Relaxed surfaces of Mn5GeB2 (I4/mcm)

Miller indices refer to the conventional cell with roughly a = 5.6 Å, c = 10.5 Å. A slab's termination, or an adsorbate's site, needn't be the most stable one. Unless it was free, the lattice is the bulk crystal's, which may come from another functional.

A (001) slab with Ge2 beyond the crystal's formula (8 B, 6 Ge and 20 Mn atoms, net moment 42.1 μB), relaxed in r2SCAN:
34
Lattice="5.6524 0 0 0 5.6524 0 0 0 25.0664" pbc="T T F"
Ge 0 0 7.141
Ge 2.826 2.826 7.141
Mn 3.823 0.997 8.428
Mn 0.997 1.829 8.428
Mn 4.655 3.823 8.428
Mn 1.829 4.655 8.428
Mn 0 0 9.847
B 2.168 0.659 9.841
B 4.994 2.168 9.841
Mn 2.826 2.826 9.847
B 0.659 3.485 9.841
B 3.485 4.994 9.841
Mn 3.795 0.968 11.253
Mn 0.968 1.858 11.253
Mn 4.684 3.795 11.253
Mn 1.858 4.684 11.253
Ge 0 0 12.533
Ge 2.826 2.826 12.533
Mn 1.858 0.968 13.814
Mn 4.684 1.858 13.814
Mn 0.968 3.795 13.814
Mn 3.795 4.684 13.814
Mn 0 0 15.219
B 3.485 0.659 15.225
B 0.659 2.168 15.225
Mn 2.826 2.826 15.219
B 4.994 3.485 15.225
B 2.168 4.994 15.225
Mn 1.829 0.997 16.638
Mn 4.655 1.829 16.638
Mn 0.997 3.823 16.638
Mn 3.823 4.655 16.638
Ge 0 0 17.925
Ge 2.826 2.826 17.925

A (001) slab with Ge4Mn2 beyond the crystal's formula (16 B, 12 Ge and 42 Mn atoms, net moment 93 μB), relaxed in r2SCAN:
70
Lattice="7.9938 0 0 0 7.9938 0 0 0 27.6282" pbc="T T F"
Mn 5.995 5.995 7.695
Ge 4.098 4.025 8.352
Ge 7.895 4.024 8.352
Ge 4.098 7.966 8.352
Ge 7.895 7.967 8.352
Mn 2 0.55 9.627
Mn 2 3.447 9.627
Mn 4.619 1.998 9.691
Mn 7.374 1.998 9.692
Mn 0.552 5.995 9.705
Mn 3.448 5.995 9.706
Mn 5.997 4.582 9.841
Mn 5.997 7.409 9.841
Mn 0.009 0.001 11.111
Mn 3.99 0.001 11.111
B 5.996 1.06 11.14
B 1.071 1.998 11.063
B 2.929 1.998 11.064
B 5.996 2.937 11.14
Mn 0.009 3.996 11.111
Mn 3.99 3.996 11.111
B 2 5.063 11.098
B 2 6.927 11.098
B 5.076 5.995 11.177
B 6.918 5.995 11.178
Mn 1.999 0.643 12.512
Mn 4.615 1.998 12.524
Mn 7.379 1.998 12.523
Mn 1.999 3.354 12.512
Mn 0.646 5.995 12.534
Mn 3.355 5.995 12.532
Mn 5.996 4.619 12.575
Mn 5.996 7.372 12.575
Ge 0.02 0 13.814
Ge 3.977 0 13.814
Ge 0.02 3.996 13.814
Ge 3.977 3.997 13.814
Mn 5.994 0.622 15.053
Mn 0.642 1.998 15.096
Mn 3.351 1.998 15.094
Mn 5.994 3.375 15.053
Mn 1.998 4.639 15.117
Mn 4.611 5.995 15.106
Mn 7.376 5.995 15.104
Mn 1.998 7.351 15.117
B 1.997 1.066 16.53
B 5.072 1.998 16.451
B 6.915 1.998 16.451
B 1.997 2.93 16.53
Mn 0.007 3.998 16.517
Mn 3.988 3.998 16.518
B 5.994 5.056 16.488
B 5.994 6.934 16.488
Mn 0.007 7.992 16.517
Mn 3.988 7.993 16.518
B 1.068 5.995 16.564
B 2.926 5.995 16.565
Mn 5.994 0.585 17.787
Mn 5.994 3.412 17.787
Mn 0.549 1.998 17.922
Mn 3.445 1.998 17.923
Mn 4.617 5.995 17.936
Mn 7.371 5.995 17.937
Mn 1.997 4.547 18.001
Mn 1.997 7.444 18.001
Ge 4.096 0.027 19.276
Ge 7.893 0.028 19.276
Ge 4.096 3.97 19.276
Ge 7.893 3.969 19.276
Mn 5.996 1.998 19.933

A (001) slab with Ge4Mn4 beyond the crystal's formula (16 B, 12 Ge and 44 Mn atoms, net moment 102.7 μB), relaxed in r2SCAN:
72
Lattice="7.9938 0 0 0 7.9938 0 0 0 27.6282" pbc="T T F"
Mn 5.997 1.998 7.632
Mn 6.002 5.995 7.644
Ge 4.126 0.062 8.292
Ge 7.867 0.063 8.292
Ge 4.126 3.934 8.291
Ge 7.867 3.934 8.292
Mn 1.999 0.583 9.623
Mn 1.999 3.414 9.623
Mn 0.504 5.995 9.637
Mn 3.493 5.995 9.637
Mn 4.597 1.998 9.799
Mn 7.395 1.998 9.801
Mn 5.996 4.601 9.836
Mn 5.996 7.39 9.836
B 1.999 5.071 11.048
B 1.999 6.919 11.048
B 1.06 1.998 11.082
B 2.938 1.998 11.082
Mn 0.008 4.003 11.106
Mn 3.989 4.003 11.106
Mn 0.008 7.987 11.106
Mn 3.989 7.987 11.105
B 5.996 1.07 11.165
B 5.996 2.926 11.165
B 5.063 5.995 11.193
B 6.929 5.995 11.193
Mn 1.999 0.633 12.496
Mn 1.999 3.364 12.496
Mn 0.66 5.995 12.52
Mn 3.338 5.995 12.52
Mn 4.613 1.998 12.556
Mn 7.379 1.998 12.556
Mn 5.995 4.619 12.579
Mn 5.995 7.372 12.579
Ge 0.029 0 13.814
Ge 3.967 0 13.814
Ge 0.029 3.997 13.814
Ge 3.968 3.997 13.814
Mn 5.995 0.622 15.049
Mn 5.995 3.375 15.049
Mn 0.659 1.999 15.108
Mn 3.337 1.999 15.108
Mn 1.998 4.63 15.133
Mn 4.612 5.995 15.072
Mn 7.378 5.995 15.072
Mn 1.998 7.361 15.132
B 5.062 1.998 16.435
B 6.928 1.998 16.435
Mn 0.008 0.007 16.523
Mn 3.988 0.007 16.522
Mn 0.008 3.991 16.523
Mn 3.988 3.99 16.522
B 5.995 5.068 16.463
B 1.059 5.995 16.546
B 2.937 5.996 16.546
B 5.995 6.923 16.463
B 1.998 1.074 16.58
B 1.998 2.923 16.58
Mn 5.994 0.604 17.792
Mn 5.994 3.393 17.792
Mn 4.595 5.995 17.827
Mn 7.393 5.995 17.829
Mn 0.504 1.999 17.991
Mn 3.492 1.999 17.991
Mn 1.998 4.58 18.005
Mn 1.998 7.411 18.005
Ge 4.124 4.06 19.336
Ge 7.865 4.06 19.337
Ge 4.124 7.931 19.336
Ge 7.865 7.932 19.337
Mn 5.989 1.999 19.984
Mn 5.994 5.996 19.997

A (001) slab with Ge2 beyond the crystal's formula (16 B, 10 Ge and 40 Mn atoms, net moment 88.5 μB), relaxed in r2SCAN:
66
Lattice="5.6524 0 0 0 11.3049 0 0 0 25.0664" pbc="T T F"
Ge 0.027 0.047 7.104
Ge 5.626 5.605 7.1
Ge 2.827 8.478 7.138
Mn 3.799 1.028 8.408
Mn 1.023 1.86 8.435
Mn 4.628 3.794 8.434
Mn 1.852 4.625 8.411
Mn 3.826 6.642 8.43
Mn 0.991 7.465 8.405
Mn 4.662 9.491 8.405
Mn 1.828 10.315 8.427
Mn 5.648 0.007 9.835
B 2.164 0.662 9.848
Mn 0.005 5.646 9.837
B 2.167 6.309 9.835
B 4.994 7.821 9.827
Mn 2.828 8.479 9.839
B 0.661 9.137 9.825
B 3.486 10.648 9.834
B 4.991 2.161 9.857
Mn 2.825 2.825 9.861
B 0.66 3.491 9.858
B 3.489 4.991 9.85
Mn 0.968 7.515 11.242
Mn 4.687 9.445 11.242
Mn 1.851 10.335 11.246
Mn 3.791 0.952 11.263
Mn 0.957 1.854 11.271
Mn 4.693 3.796 11.27
Mn 1.865 4.697 11.267
Mn 3.798 6.626 11.25
Ge 2.826 2.818 12.532
Ge 0.001 5.661 12.534
Ge 2.827 8.488 12.528
Ge 5.652 11.296 12.538
Mn 1.858 0.964 13.825
Mn 4.681 1.853 13.816
Mn 0.961 3.782 13.799
Mn 3.786 4.683 13.797
Mn 1.869 6.625 13.796
Mn 4.688 7.526 13.804
Mn 0.975 9.448 13.82
Mn 3.792 10.339 13.824
Mn 5.651 -0.001 15.228
B 3.485 0.657 15.24
B 0.66 2.17 15.231
Mn 2.822 2.832 15.229
B 4.99 3.488 15.216
B 2.167 4.988 15.209
Mn 0.001 5.653 15.205
B 3.488 6.317 15.21
B 0.662 7.816 15.218
Mn 2.831 8.472 15.231
B 4.993 9.136 15.233
B 2.166 10.647 15.241
Mn 4.652 1.837 16.637
Mn 3.85 4.684 16.632
Mn 1.804 6.619 16.631
Mn 0.998 9.468 16.639
Mn 1.835 1.014 16.662
Mn 0.974 3.853 16.655
Mn 4.68 7.451 16.659
Mn 3.816 10.293 16.662
Ge 5.651 0 17.928
Ge 2.852 2.874 17.967
Ge 2.799 8.431 17.963

A (001) slab (8 B, 4 Ge and 20 Mn atoms, net moment 46.3 μB), relaxed in r2SCAN:
32
Lattice="5.6524 0 0 0 5.6524 0 0 0 25.0664" pbc="T T F"
Ge 0 0 7.061
Mn 1.845 1.017 8.412
Mn 4.636 1.845 8.412
Mn 1.017 3.807 8.412
Mn 3.807 4.636 8.412
Mn 0 0 9.822
B 3.489 0.662 9.843
B 0.662 2.164 9.843
B 4.99 3.489 9.843
B 2.164 4.99 9.843
Mn 2.826 2.826 9.85
Mn 1.858 0.958 11.26
Mn 4.695 1.858 11.26
Mn 0.958 3.795 11.26
Mn 3.795 4.695 11.26
Ge 0 0 12.541
Ge 2.826 2.826 12.526
Mn 3.784 0.968 13.807
Mn 0.968 1.869 13.807
Mn 4.684 3.784 13.807
Mn 1.869 4.684 13.807
Mn 0 0 15.216
B 2.164 0.662 15.224
B 4.99 2.164 15.224
Mn 2.826 2.826 15.244
B 0.662 3.488 15.224
B 3.488 4.99 15.224
Mn 3.843 0.981 16.655
Mn 0.981 1.809 16.655
Mn 4.671 3.843 16.655
Mn 1.809 4.671 16.655
Ge 2.826 2.826 18.006

A (211) slab (20 B, 10 Ge and 50 Mn atoms, net moment 99.6 μB), relaxed in r2SCAN with the first 28 atoms held:
80
Lattice="6.7128 0 0 -0.4266 10.4298 0 0 0 26.2953" pbc="T T F"
Mn 5.525 6.885 10.93
Mn 6.66 0.488 11.123
Mn 4.281 3.938 11.187
Ge 6.499 2.917 11.447
Mn 1.087 8.442 11.576
B 0.763 6.288 11.703
B 5.658 8.915 11.772
Mn 1.953 4.4 12.062
B 3.143 2.513 12.421
B 4.535 10.315 12.353
Mn 2.82 0.358 12.549
Ge 4.12 5.883 12.678
Mn 6.339 4.863 12.938
Mn 3.959 8.313 13.002
Mn 5.095 1.916 13.195
Mn 6.286 7.366 13.293
Mn 1.192 2.388 13.391
Mn 1.901 6.42 13.584
Mn 6.234 9.87 13.648
Ge 1.74 8.849 13.908
Mn 3.466 3.945 14.037
B 3.143 1.79 14.164
B 1.325 4.417 14.233
Mn 3.906 10.332 14.523
B 0.202 5.818 14.814
B 5.096 8.445 14.883
Mn 4.773 6.29 15.01
Ge 6.499 1.386 15.139
Mn 4.461 2.984 6.941
Ge -0.164 4.517 7.393
B 0.228 8.898 7.608
Mn 4.941 9.432 7.596
B 5.518 1.051 7.669
Mn 1.911 3.168 8.008
Mn 2.035 5.821 8.133
Mn -0.281 6.942 8.12
Mn 0.772 0.495 8.172
Mn 3.622 1.048 8.502
Ge 4.12 7.414 8.75
Mn 1.856 8.401 8.727
Mn 4.484 4.974 8.795
Mn 5.853 2.554 9.086
B 5.543 0.368 9.327
B 3.714 2.987 9.377
Mn 6.282 8.913 9.661
B 2.618 4.322 9.893
Mn 0.454 4.849 10.008
B 0.744 7.034 10.012
Ge 1.726 10.372 10.176
Mn 2.006 2.356 10.543
Mn 3.936 9.312 10.451
Mn 2.726 6.395 10.658
Mn 4.341 1.432 10.864
Mn 1.995 0.369 15.35
Mn 6.297 3.81 15.373
Mn 1.93 2.865 15.712
Mn 0.379 7.854 15.701
Mn 3.134 8.318 15.905
Mn 4.273 1.941 16.026
Mn 1.924 5.43 16.125
Ge 4.118 4.352 16.401
Mn 5.414 9.866 16.53
B 5.122 7.692 16.569
B 3.231 10.402 16.672
Mn 6.287 5.81 16.898
B 2.563 1.304 17.211
B 0.723 3.929 17.202
Mn 0.469 1.717 17.574
Mn 1.378 9.756 17.792
Mn 4.019 6.309 17.866
Ge 1.773 7.316 17.857
Mn 2.63 3.256 18.088
Mn 5.533 3.816 18.363
Mn 6.163 7.769 18.448
Mn 3.852 8.867 18.354
Mn 4.411 1.101 18.512
B 0.734 3.26 18.88
Mn 0.929 5.283 18.944
B 5.656 5.819 18.962
Ge 5.997 10.181 19.078

A (213) slab (20 B, 10 Ge and 50 Mn atoms, net moment 101.8 μB), relaxed in r2SCAN with the first 27 atoms held:
80
Lattice="6.7128 0 0 2.3798 12.4132 0 0 0 24.159" pbc="T T F"
Mn 6.713 11.582 10.242
Mn 2.82 1.187 10.434
Mn 6.66 2.618 10.376
Mn 3.571 5.31 10.489
B 5.523 6.287 10.486
B 6.085 9.433 10.544
Ge 2.166 7.306 10.759
Mn 4.385 10.775 10.815
Mn 4.333 3.03 11.276
Mn 6.66 7.698 11.736
Ge 2.166 11.167 11.793
B 4.961 9.041 12.008
Mn 5.095 0.75 12.063
Mn 5.846 4.874 12.117
B 5.523 12.186 12.066
Mn 2.006 3.443 12.176
Mn 4.333 6.891 12.31
Mn 6.66 10.339 12.444
Mn 2.82 8.908 12.502
Mn 1.192 0.618 12.557
B 3.143 1.596 12.554
B 3.705 4.741 12.612
Ge 6.499 2.615 12.827
Mn 2.006 6.084 12.883
Mn 4.333 10.752 13.344
Mn 4.281 3.006 13.804
Ge 6.499 6.476 13.861
Mn 2.409 12.355 6.988
Ge 4.702 8.105 7.517
Mn 2.518 4.851 7.634
Mn 1.501 1.854 7.957
Mn 6.738 3.914 8.044
Mn 4.498 0.366 8.081
B 7.46 6.038 8.072
B 7.938 9.18 8.105
Mn 3.178 10.006 8.121
Mn 2.344 7.424 8.239
Mn 5.193 5.866 8.36
B 7.904 10.897 8.441
B 6.062 1.732 8.468
Mn 5.991 9.962 8.482
Ge 4.619 11.974 8.492
Mn 4.437 3.099 8.773
Mn 6.694 7.704 9.14
Mn 9.071 12.383 9.65
Ge 2.185 3.449 9.708
B 4.984 1.325 9.966
B 5.511 4.479 10.056
Mn 7.461 5.394 10.11
Mn 4.364 8.153 10.089
Mn 8.218 9.556 10.15
B 2.577 4.366 14.038
B 3.148 7.488 14.117
Mn 5.087 8.473 14.138
Mn 3.442 0.204 14.214
Mn 8.714 11.142 14.243
Mn 1.94 2.208 14.358
Mn 7.165 4.24 14.45
Mn 4.296 5.629 14.526
Mn 7.917 8.393 14.507
B 3.152 9.3 14.559
B 1.281 0.063 14.655
Ge 6.476 10.347 14.915
Mn 6.306 1.44 15.09
Mn 1.964 6.09 15.471
Mn 4.223 10.692 15.829
Ge 4.033 1.829 16.102
B 0.749 2.916 16.124
Mn 2.661 3.83 16.102
B 2.607 12.046 16.094
Mn 3.468 7.919 16.251
Mn 5.47 3.792 16.438
Mn 6.312 6.367 16.382
B 7.438 4.612 16.499
B 7.91 7.752 16.547
Mn 1.731 1.052 16.58
Mn 1.94 9.874 16.582
Mn 7.22 11.994 16.625
Mn 6.15 8.945 16.983
Ge 3.947 5.68 17.095

A (112) slab (16 B, 8 Ge and 40 Mn atoms, net moment 90.3 μB), relaxed in r2SCAN:
64
Lattice="6.7128 0 0 0 7.9938 0 0 0 27.1247" pbc="T T F"
Mn 4.275 0.009 7.296
Mn 5.718 5.914 7.537
Mn 2.19 4.576 7.955
B 3.684 6.064 8.067
Mn 2.08 7.392 8.065
Ge 6.515 0.093 8.41
Ge 6.621 3.916 8.582
B 3.185 1.093 8.804
Mn 5.134 2.02 8.816
B 3.16 2.88 8.85
Mn 1.27 1.963 9.114
Mn 4.334 4.553 9.489
B 2.652 5.985 9.604
Mn 4.375 7.352 9.657
Mn 0.447 6.04 9.961
Mn 1.975 4.008 10.379
Mn 2.006 7.981 10.43
Mn 3.447 1.991 10.78
Mn 6.377 0.624 11.048
Mn 6.357 3.367 11.075
B 1.34 1.992 11.252
Mn 2.727 6.002 11.784
Ge 4.144 4.018 11.915
B 0.769 5.066 11.946
Ge 4.149 0.007 11.993
B 0.775 6.949 11.959
Mn 5.552 6.004 12.216
B 0.199 2.002 12.708
Mn 1.909 0.64 12.844
Mn 1.911 3.377 12.794
Mn 4.779 2.021 13.228
Mn 6.281 0.013 13.563
Mn 6.292 4.01 13.562
Mn 1.081 6.018 13.897
Mn 3.951 4.637 14.281
Mn 3.948 7.373 14.331
B 5.661 5.999 14.417
Mn 0.308 2.007 14.909
Ge 1.711 4.004 15.131
Ge 1.716 0.021 15.21
B 5.09 1.069 15.179
B 5.085 2.952 15.166
Mn 3.132 2.005 15.341
B 4.519 5.989 15.873
Mn 6.215 7.364 16.049
Mn 6.196 4.62 16.077
Mn 2.412 5.988 16.345
Mn 3.885 0.011 16.746
Mn 3.854 3.984 16.695
Mn 5.413 2.043 17.163
B 3.208 1.988 17.52
Mn 1.485 3.355 17.468
Mn 1.526 0.557 17.636
Mn 4.59 5.96 18.011
B 2.675 5.09 18.32
Mn 0.725 6.017 18.309
B 2.699 6.876 18.274
Ge 5.952 7.913 18.542
Ge 6.057 4.09 18.715
B 2.176 2.067 19.058
Mn 3.78 3.396 19.059
Mn 3.67 0.579 19.169
Mn 0.141 1.918 19.588
Mn 1.585 4.006 19.829

A (112) slab (16 B, 8 Ge and 40 Mn atoms, net moment 90.4 μB), relaxed in r2SCAN with the first 25 atoms held:
64
Lattice="6.7128 0 0 0 7.9938 0 0 0 26.7889" pbc="T T F"
Mn 2.006 4.628 11.114
Mn 2.006 7.363 11.114
B 3.705 5.995 11.199
Mn 5.095 1.998 11.701
Ge 6.499 0 11.957
B 3.143 1.055 11.957
B 3.143 2.942 11.957
Ge 6.499 3.997 11.957
Mn 1.192 1.998 12.212
B 2.581 5.995 12.715
Mn 4.281 4.628 12.8
Mn 4.281 7.363 12.8
Mn 0.44 5.995 13.227
Mn 1.953 0 13.562
Mn 1.953 3.997 13.562
Mn 3.466 1.998 13.898
Mn 6.339 0.631 14.325
Mn 6.339 3.366 14.325
B 1.325 1.998 14.41
Mn 2.715 5.995 14.912
Ge 4.12 0 15.168
Ge 4.12 3.997 15.168
B 0.763 5.052 15.168
B 0.763 6.939 15.168
Mn 5.525 5.995 15.423
Mn 6.681 4.053 7.29
Mn 6.681 7.937 7.29
Mn 1.43 1.998 7.521
Mn 4.452 0.607 8.001
B 6.068 1.998 7.962
Mn 4.452 3.39 8.001
Ge 2.191 4.103 8.49
Ge 2.191 7.888 8.49
B 5.54 5.087 8.794
Mn 0.768 5.995 8.849
B 5.54 6.904 8.794
Mn 3.628 5.995 9.085
Mn 0.011 0.645 9.617
B 5 1.998 9.565
Mn 0.011 3.352 9.617
Mn 2.798 1.998 9.951
Mn 4.341 0.007 10.384
Mn 4.341 3.99 10.384
Mn 5.807 5.995 10.76
B 0.203 1.998 15.886
Mn 1.896 0.63 16.051
Mn 1.896 3.367 16.051
Mn 4.8 1.998 16.345
Mn 6.277 4.001 16.743
Mn 6.277 7.989 16.743
Mn 1.08 5.995 17.141
B 5.607 5.995 17.537
Mn 3.921 4.539 17.618
Mn 3.921 7.451 17.618
Mn 0.274 1.998 18.019
B 5.097 1.115 18.272
B 5.097 2.882 18.272
Mn 3.112 1.998 18.355
Ge 1.649 0.06 18.567
Ge 1.649 3.937 18.567
B 4.575 5.995 18.993
Mn 6.065 4.568 19.17
Mn 6.065 7.422 19.17
Mn 2.571 5.995 19.557

A (114) slab (20 B, 10 Ge and 50 Mn atoms, net moment 105.5 μB), relaxed in r2SCAN with the first 32 atoms held:
80
Lattice="7.9938 0 0 3.9969 9.643 0 0 0 25.5688" pbc="T T F"
B 5.995 5.158 10.786
Mn 1.998 2.451 10.905
Mn 5.995 7.348 11.017
B 2.942 4.376 11.314
B 9.049 4.376 11.314
Mn 5.995 1.404 11.611
Mn 9.992 6.301 11.723
B 5.995 3.594 11.841
Mn 0.631 0.271 12.375
Mn 3.366 0.271 12.375
Mn 3.997 2.719 12.431
Mn 7.994 2.719 12.431
Ge 3.997 7.541 12.431
Ge 7.994 7.541 12.431
Mn 4.628 5.168 12.487
Mn 7.363 5.168 12.487
B 1.998 1.845 13.021
Mn 9.992 8.781 13.14
Mn 1.998 4.034 13.252
B 5.052 1.063 13.549
B 6.939 1.063 13.549
Mn 5.995 7.734 13.846
Mn 5.995 2.988 13.958
B 1.998 0.281 14.077
Mn 3.366 6.601 14.611
Mn 8.625 6.601 14.611
Mn 3.366 1.855 14.723
Mn 8.625 1.855 14.723
Ge 3.997 4.228 14.667
Ge 7.994 4.228 14.667
Mn 3.997 9.049 14.667
Mn 7.994 9.049 14.667
Mn 5.995 8.037 7.13
B 1.998 0.637 7.478
Mn 3.983 9.414 7.828
Mn 8.007 9.414 7.828
Ge 4.101 4.544 7.855
Ge 7.89 4.544 7.855
Mn 3.423 6.898 7.936
Mn 8.568 6.898 7.936
Mn 3.26 2.245 8.086
Mn 8.731 2.245 8.086
B 9.992 8.441 8.486
Mn 5.995 1.128 8.704
Mn 5.995 5.771 8.746
B 5.081 7.674 9.12
B 6.909 7.674 9.12
Mn 1.998 4.673 9.28
B 9.992 6.892 9.593
Mn 5.995 9.582 9.559
Ge 3.999 1.234 10.207
Ge 7.992 1.234 10.207
Mn 4.607 3.615 10.157
Mn 7.383 3.615 10.157
Mn 3.989 6.026 10.195
Mn 8.002 6.026 10.195
Mn 8.629 8.479 10.215
Mn 11.355 8.479 10.215
Mn 5.995 5.515 15.192
B 9.992 8.188 15.245
Mn 5.995 0.721 15.562
B 5.071 7.378 15.765
B 6.92 7.378 15.765
Mn 1.998 4.478 15.902
Mn 5.995 9.297 16.115
B 9.992 6.614 16.271
Mn 4.026 5.71 16.897
Mn 7.965 5.71 16.897
Mn 3.413 8.128 16.938
Mn 8.578 8.128 16.938
Mn 4.592 3.262 16.975
Mn 7.399 3.262 16.975
Ge 3.986 0.83 17.058
Ge 8.005 0.83 17.058
B 5.995 4.848 17.245
Mn 1.998 2.26 17.309
B 2.851 4.168 17.829
B 9.14 4.168 17.829
Mn 5.995 6.986 17.764
Mn 9.992 6.086 18.345

A (110) slab (12 B, 6 Ge and 30 Mn atoms, net moment 60.5 μB), relaxed in r2SCAN with the first 19 atoms held:
48
Lattice="6.7128 0 0 -1.9532 6.4223 0 0 0 25.8469" pbc="T T F"
B 3.57 4.817 10.713
Mn 2.327 0.763 11.137
Mn 0.052 2.449 11.137
Mn 0 0 11.768
Ge 4.546 1.606 11.768
Mn 2.38 3.211 11.768
Ge 0.213 4.817 11.768
Mn 4.707 3.974 12.399
Mn 2.432 5.66 12.399
B 1.19 1.606 12.823
Mn 5.951 1.35 13.767
Mn 3.141 1.861 13.767
Mn 0.867 3.547 13.767
B 3.008 4.059 13.767
B 4.131 5.575 13.767
Mn -0.44 6.087 13.767
B 1.19 1.606 14.71
Mn 4.707 3.974 15.134
Mn 2.432 5.66 15.134
Mn 4.637 4.026 7.166
Mn 2.502 5.608 7.166
Ge 4.546 1.606 7.382
Ge 0.213 4.817 7.382
Mn 0.113 0.153 7.609
Mn 2.266 3.058 7.609
Mn 2.52 0.62 8.562
Mn -0.141 2.592 8.562
B 3.57 4.817 8.893
Mn 5.21 0.368 9.712
Mn 3.883 2.844 9.712
Mn 1.591 4.542 9.712
Mn -1.164 5.092 9.712
B 0.653 0.881 9.793
B 1.727 2.33 9.793
Mn 0.007 0.009 15.716
Mn 2.373 3.202 15.716
Ge 4.546 1.606 15.825
Ge 0.213 4.817 15.825
Mn 2.329 0.761 16.423
Mn 0.051 2.45 16.423
B 3.57 4.817 16.724
B 0.655 0.884 17.649
B 1.725 2.327 17.649
Mn 5.326 0.312 17.807
Mn 3.767 2.899 17.807
Mn 1.678 4.448 17.807
Mn -1.251 5.186 17.807
B 3.57 4.817 18.525

A (001) slab (8 B, 4 Ge and 20 Mn atoms, net moment 45.9 μB), relaxed in r2SCAN with the first 16 atoms held:
32
Lattice="5.6524 0 0 0 5.6524 0 0 0 23.7855" pbc="T T F"
Mn 0 0 9.837
B 2.159 0.667 9.837
B 4.985 2.159 9.837
Mn 2.826 2.826 9.837
B 0.667 3.493 9.837
B 3.493 4.985 9.837
Mn 3.793 0.967 11.252
Mn 0.967 1.859 11.252
Mn 4.686 3.793 11.252
Mn 1.859 4.686 11.252
Ge 0 0 12.533
Ge 2.826 2.826 12.533
Mn 1.859 0.967 13.814
Mn 4.686 1.859 13.814
Mn 0.967 3.793 13.814
Mn 3.793 4.686 13.814
Ge 0 0 7.134
Ge 2.826 2.826 7.134
Mn 3.82 0.994 8.423
Mn 0.994 1.832 8.423
Mn 4.658 3.82 8.423
Mn 1.832 4.658 8.423
Mn 0 0 15.241
B 3.488 0.662 15.212
B 0.662 2.164 15.212
Mn 2.826 2.826 15.241
B 4.991 3.488 15.212
B 2.164 4.991 15.212
Mn 1.824 1.002 16.65
Mn 4.65 1.824 16.65
Mn 1.002 3.828 16.65
Mn 3.828 4.65 16.65

A (103) slab (16 B, 8 Ge and 40 Mn atoms, net moment 85 μB), relaxed in r2SCAN with the first 24 atoms held:
64
Lattice="5.6524 0 0 -2.8262 10.0486 0 0 0 26.3321" pbc="T T F"
Mn -0.967 8.118 11.046
B 2.159 5.226 11.207
Mn 1.859 7.365 11.525
Ge 2.826 9.621 11.608
Mn 4.686 1.829 11.691
B -0.667 3.967 12.008
Mn 1.859 1.076 12.17
Mn 2.826 3.405 12.366
Mn 3.793 5.733 12.563
B 0.667 2.842 12.724
Mn 0.967 4.98 13.042
Ge 0 7.236 13.125
Mn 0.967 9.493 13.207
B 3.493 1.583 13.525
Mn -1.859 8.74 13.687
Mn 0 1.02 13.883
Mn 4.686 3.349 14.08
B 2.159 0.457 14.241
Mn 1.859 2.595 14.559
Ge 2.826 4.852 14.642
Mn 1.859 7.108 14.724
B 2.159 9.247 15.042
Mn -0.967 6.355 15.203
Mn 0 8.684 15.4
Mn -1.813 8.869 7.198
B 0.695 0.985 7.53
Mn 1.029 8.183 7.628
Mn 2.867 0.524 7.702
Mn 1.714 2.817 7.969
B 2.251 9.994 8.115
Ge -0.125 4.423 8.347
Mn 4.825 2.075 8.584
Mn -1.014 6.618 8.732
B -0.654 8.699 9.023
Mn 1.841 5.847 9.084
Mn 2.816 8.169 9.354
Mn 1.032 0.414 9.582
B 0.679 7.612 9.723
Mn 0.976 9.763 9.983
Ge 2.845 2.001 10.077
Mn 3.81 4.24 10.186
B 3.465 6.35 10.508
Mn 0.953 3.496 10.61
Mn -0.004 5.79 10.848
Mn 3.784 0.933 15.621
B -2.185 8.129 15.752
Mn 0.989 0.193 16.043
Ge 0.019 2.425 16.178
Mn 0.985 4.715 16.284
B 0.679 6.863 16.537
Mn 3.868 4.02 16.67
Mn 2.819 6.305 16.9
Mn 1.814 8.629 17.15
B -0.654 5.785 17.238
Mn -0.997 7.863 17.527
Mn 2.013 2.339 17.644
Ge 2.71 0.006 17.843
B 2.261 4.462 18.137
Mn 4.557 1.57 18.286
Mn 0.056 3.866 18.557
Mn 1.011 6.251 18.624
B 3.525 3.408 18.711
Mn 3.859 5.544 19.056
Ge 2.881 7.789 19.229

A (114) slab (20 B, 10 Ge and 50 Mn atoms, net moment 100.3 μB), relaxed in r2SCAN with the first 30 atoms held:
80
Lattice="7.9938 0 0 3.9969 9.643 0 0 0 25.1599" pbc="T T F"
Mn 0 0 10.493
Mn 3.997 0 10.493
Mn 3.366 2.448 10.549
Mn 8.625 2.448 10.549
Ge 3.997 4.821 10.493
Ge 7.994 4.821 10.493
B 9.992 8.768 11.083
Mn 5.995 6.061 11.202
Mn 5.995 1.315 11.314
B 5.052 7.986 11.611
B 6.939 7.986 11.611
Mn 9.992 5.015 11.908
Mn 1.998 0.269 12.02
B 9.992 7.204 12.138
Ge 3.997 1.508 12.729
Ge 7.994 1.508 12.729
Mn 4.628 3.881 12.673
Mn 7.363 3.881 12.673
Mn 3.997 6.33 12.729
Mn 7.994 6.33 12.729
Mn 8.625 8.778 12.784
Mn 11.359 8.778 12.784
B 5.995 5.455 13.319
Mn 1.998 2.748 13.437
Mn 5.995 7.645 13.549
B 2.942 4.673 13.846
B 9.049 4.673 13.846
Mn 5.995 1.701 14.143
Mn 9.992 6.598 14.255
B 5.995 3.891 14.374
Mn 5.995 1.973 7.383
B 2.84 4.956 7.369
B 9.151 4.956 7.369
B 5.995 4.193 7.823
Mn 9.992 6.829 7.827
Mn 3.985 3.323 8.137
Mn 8.006 3.323 8.137
Ge 4.005 8.21 8.079
Ge 7.986 8.21 8.079
Mn 0.599 0.885 8.24
Mn 3.398 0.885 8.24
Mn 4.608 5.789 8.183
Mn 7.383 5.789 8.183
B 1.998 2.4 8.858
Mn 9.992 9.393 9.038
Mn 1.998 4.497 9.225
B 5.064 1.668 9.393
B 6.927 1.668 9.393
Mn 5.995 8.34 9.607
B 1.998 0.861 9.929
Mn 5.995 3.553 9.896
Mn 3.363 7.205 10.398
Mn 8.628 7.205 10.398
Ge 3.98 7.824 14.923
Ge 8.011 7.824 14.923
Mn 0.605 0.57 14.968
Mn 3.392 0.57 14.968
Mn 3.999 3.031 14.967
Mn 7.991 3.031 14.967
Mn 4.641 5.455 15.056
Mn 7.35 5.455 15.056
B 1.998 2.152 15.543
Mn 9.992 9.092 15.672
Mn 1.998 4.335 15.854
B 5.094 1.384 16.046
B 6.897 1.384 16.046
Mn 5.995 8.09 16.23
Mn 5.995 3.288 16.448
B 1.998 0.621 16.636
Mn 3.276 6.81 17.059
Mn 8.714 6.81 17.059
Mn 3.43 2.108 17.197
Mn 8.561 2.108 17.197
Ge 3.994 4.45 17.396
Ge 7.996 4.45 17.396
Mn 4.105 9.196 17.482
Mn 7.885 9.196 17.482
Mn 5.995 5.95 17.596
B 9.992 8.38 17.714
Mn 5.995 0.95 18.015
